Relaxed surfaces of SrFe4Sb12 (Im-3)

Miller indices refer to the conventional cell with roughly a = 9.2 Å. A slab's termination, or an adsorbate's site, needn't be the most stable one. Unless it was free, the lattice is the bulk crystal's, which may come from another functional.

A (100) slab (16 Fe, 48 Sb and 4 Sr atoms), relaxed in r2SCAN with the first 34 atoms held:
68
Lattice="9.2239 0 0 0 9.2239 0 0 0 32.3657" pbc="T T F"
Sb 0 3.119 12.312
Sb 3.13 4.612 12.323
Sb 6.094 4.612 12.323
Sb 0 6.105 12.312
Fe 2.306 2.306 13.136
Fe 6.918 2.306 13.136
Fe 2.306 6.918 13.136
Fe 6.918 6.918 13.136
Sb 1.482 0 13.948
Sb 7.742 0 13.948
Sb 4.612 1.493 13.96
Sb 4.612 7.731 13.96
Sb 1.493 3.13 15.442
Sb 7.731 3.13 15.442
Sr 4.612 4.612 15.442
Sb 1.493 6.094 15.442
Sb 7.731 6.094 15.442
Sb 1.482 0 16.935
Sb 7.742 0 16.935
Sb 4.612 1.493 16.924
Sb 4.612 7.731 16.924
Fe 2.306 2.306 17.748
Fe 6.918 2.306 17.748
Fe 2.306 6.918 17.748
Fe 6.918 6.918 17.748
Sb 0 3.119 18.572
Sb 3.13 4.612 18.56
Sb 6.094 4.612 18.56
Sb 0 6.105 18.572
Sr 0 0 20.054
Sb 3.119 1.482 20.054
Sb 6.105 1.482 20.054
Sb 3.119 7.742 20.054
Sb 6.105 7.742 20.054
Sb 1.422 -0.001 7.729
Sb 7.802 0.001 7.729
Sb 4.613 1.443 7.675
Sb 4.611 7.78 7.675
Fe 2.352 2.222 8.568
Fe 6.873 2.224 8.57
Fe 2.351 7 8.57
Fe 6.872 7.002 8.568
Sb 0 3.128 9.249
Sb 3.174 4.612 9.225
Sb 6.05 4.612 9.225
Sb 0 6.095 9.249
Sr 0 0 10.836
Sb 3.159 1.469 10.914
Sb 6.065 1.469 10.914
Sb 3.159 7.755 10.914
Sb 6.065 7.755 10.914
Sb 0 3.132 21.613
Sb 3.144 4.612 21.572
Sb 6.08 4.612 21.572
Sb 0 6.092 21.613
Fe 2.32 2.283 22.448
Fe 6.904 2.283 22.449
Fe 2.32 6.941 22.449
Fe 6.904 6.941 22.448
Sb 1.415 0 23.12
Sb 7.809 0 23.12
Sb 4.612 1.453 23.235
Sb 4.612 7.771 23.235
Sr 4.612 4.612 24.641
Sb 1.463 3.119 24.768
Sb 7.762 3.12 24.766
Sb 1.461 6.104 24.766
Sb 7.761 6.105 24.768

A (110) slab (16 Fe, 48 Sb and 4 Sr atoms), relaxed in r2SCAN with the first 24 atoms held:
68
Lattice="9.2239 0 0 0 13.0446 0 0 0 27.3966" pbc="T T F"
Sr 4.612 0 12.017
Fe 2.306 3.261 12.017
Fe 6.918 3.261 12.017
Sr 0 6.522 12.017
Fe 2.306 9.783 12.017
Fe 6.918 9.783 12.017
Sb 1.493 1.048 13.065
Sb 7.731 1.048 13.065
Sb 3.119 7.57 13.065
Sb 6.105 7.57 13.065
Sb 4.612 3.253 13.174
Sb 0 9.775 13.174
Sb 1.482 4.317 14.222
Sb 7.742 4.317 14.222
Sb 3.13 10.839 14.222
Sb 6.094 10.839 14.222
Fe 2.306 0 15.278
Fe 6.918 0 15.278
Sb 4.612 1.157 15.27
Sb 4.612 5.365 15.286
Fe 2.306 6.522 15.278
Fe 6.918 6.522 15.278
Sb 0 7.679 15.27
Sb 0 11.887 15.286
Sb 3.177 4.444 7.719
Sb 6.047 4.444 7.719
Sb 1.435 10.966 7.719
Sb 7.789 10.966 7.719
Sb 0 1.221 8.547
Sb 4.612 7.744 8.547
Sb 0 5.56 8.842
Sb 4.612 12.082 8.842
Fe 2.274 0.045 8.857
Fe 6.95 0.045 8.857
Fe 2.338 6.567 8.857
Fe 6.886 6.567 8.857
Sb 3.14 2.328 9.769
Sb 6.084 2.328 9.769
Sb 1.472 8.85 9.769
Sb 7.752 8.85 9.769
Sb 0 3.257 10.725
Sb 4.612 9.779 10.725
Sb 3.157 5.428 11.005
Sb 6.067 5.428 11.005
Sb 1.455 11.95 11.005
Sb 7.769 11.95 11.005
Sb 1.459 2.175 16.259
Sb 7.765 2.175 16.259
Sb 3.153 8.697 16.259
Sb 6.071 8.697 16.259
Sb 4.612 3.316 17.492
Sb 0 9.838 17.492
Sb 1.465 5.548 17.573
Sb 7.759 5.548 17.573
Sb 3.147 12.071 17.573
Sb 6.077 12.071 17.573
Fe 2.191 3.193 18.529
Fe 7.033 3.193 18.529
Fe 2.421 9.715 18.529
Fe 6.803 9.715 18.529
Sr 0 0.133 18.627
Sr 4.612 6.655 18.627
Sb 3.139 1.078 19.713
Sb 6.085 1.078 19.713
Sb 1.473 7.6 19.713
Sb 7.751 7.6 19.713
Sb 0 3.336 19.796
Sb 4.612 9.858 19.796

A (111) slab (16 Fe, 48 Sb and 4 Sr atoms, net moment 1.5 μB), relaxed in r2SCAN with the first 27 atoms held:
68
Lattice="13.0446 0 0 6.5223 11.297 0 0 0 25.6643" pbc="T T F"
Sb 5.474 0.614 10.749
Sb 9.775 4.434 10.749
Sb 4.317 6.249 10.749
Sb 11.997 1.941 11.688
Sr 6.522 3.766 11.694
Sb 14.093 5.59 11.701
Sb 10.839 7.594 11.701
Sb 14.202 9.41 11.701
Sb 18.41 9.419 11.688
Sb 8.727 11.234 11.688
Sb 8.727 1.282 12.639
Sb 3.269 3.098 12.639
Sb 7.57 6.917 12.639
Fe 0 0 13.025
Fe 6.522 0 13.025
Fe 3.261 5.648 13.025
Fe 9.783 5.648 13.025
Sb 11.997 4.38 13.412
Sb 16.298 8.199 13.412
Sb 10.839 10.015 13.412
Sb 10.839 0.063 14.363
Sb 1.157 1.878 14.363
Sb 5.365 1.887 14.35
Sb 8.727 3.703 14.35
Sb 5.474 5.707 14.35
Sr 13.045 7.531 14.357
Sb 7.57 9.356 14.363
Fe 6.522 3.766 8.127
Sb 14.305 6.341 8.222
Sb 11.383 7.035 8.222
Sb 13.445 9.218 8.222
Sb 3.465 0.073 8.306
Sb 11.248 2.964 8.306
Sb 4.853 8.259 8.306
Sr 0 0 8.667
Sb 7.595 1.61 8.943
Sb 4.119 3.914 8.943
Sb 7.853 5.773 8.943
Fe 12.329 5.018 9.686
Fe 15.579 8.169 9.686
Fe 11.225 9.407 9.686
Sb 13.932 2.968 9.779
Sb 8.649 9.045 9.779
Sb 16.554 10.581 9.779
Fe 3.241 1.873 10.256
Fe 9.802 1.87 10.256
Fe 13.045 7.531 10.337
Fe 6.524 7.554 10.256
Sb 15.362 5.278 15.41
Sb 9.935 6.651 15.41
Sb 13.837 10.664 15.41
Fe 6.522 3.766 15.764
Fe 13.228 3.78 15.852
Fe 9.705 9.248 15.852
Fe 16.201 9.565 15.852
Sb 3.258 0.599 16.074
Sb 10.897 2.522 16.074
Sb 5.412 8.176 16.074
Sr 0 0 16.995
Sb 12.148 5.755 17.148
Sb 15.031 7.643 17.148
Sb 11.955 9.196 17.148
Sb 6.943 1.632 17.247
Sb 4.464 4.468 17.247
Sb 8.16 5.197 17.247
Sb 9.611 0.34 17.639
Sb 2.011 2.803 17.639
Sb 7.945 8.154 17.639
